Relaxed structures: Fm-3m TiC(100) on Fm-3m TaC(100)

1 cell of TiC(100) on 1 of TaC(100), with [01-1] along [011]; the film is strained by +3.0% and +3.0% in the plane and −1.2% along its normal. The learned potential PET-MAD placed the film on the substrate, for up to three pairs of terminations. DFT then relaxed up to 6 Å on each side of the interface, with the rest of the substrate held and the rest of the film rigid, and the same atoms of each slab alone.

The slab of Fm-3m TaC(100) alone (6 C and 6 Ta atoms), relaxed in r2SCAN+rVV10:
12
Lattice="3.1504 0 0 0 3.1504 0 0 0 25.6" pbc="T T F"
C 0.004 0.003 7.161
Ta 1.579 1.579 7.383
C 1.576 1.576 9.442
Ta 0 0 9.521
C 0 0 11.692
Ta 1.575 1.575 11.692
C 1.576 1.574 13.885
Ta 0 3.149 13.951
Ta 1.575 1.575 16.074
C 0 0 16.159
Ta 0 3.15 18.219
C 1.575 1.575 18.427

The strained slab of Fm-3m TiC(100) alone (6 C and 6 Ti atoms), relaxed in r2SCAN+rVV10:
12
Lattice="3.1504 0 0 0 3.1504 0 0 0 24" pbc="T T F"
Ti 1.579 1.566 6.745
C 0.003 3.141 6.659
C 1.579 1.566 8.791
Ti 0.004 3.142 8.806
Ti 1.579 1.566 10.935
C 0.004 3.141 10.924
C 1.58 1.564 13.073
Ti 0.003 3.143 13.066
Ti 1.58 1.568 15.189
C 0.003 3.14 15.201
Ti 0.004 3.141 17.248
C 1.58 1.565 17.339
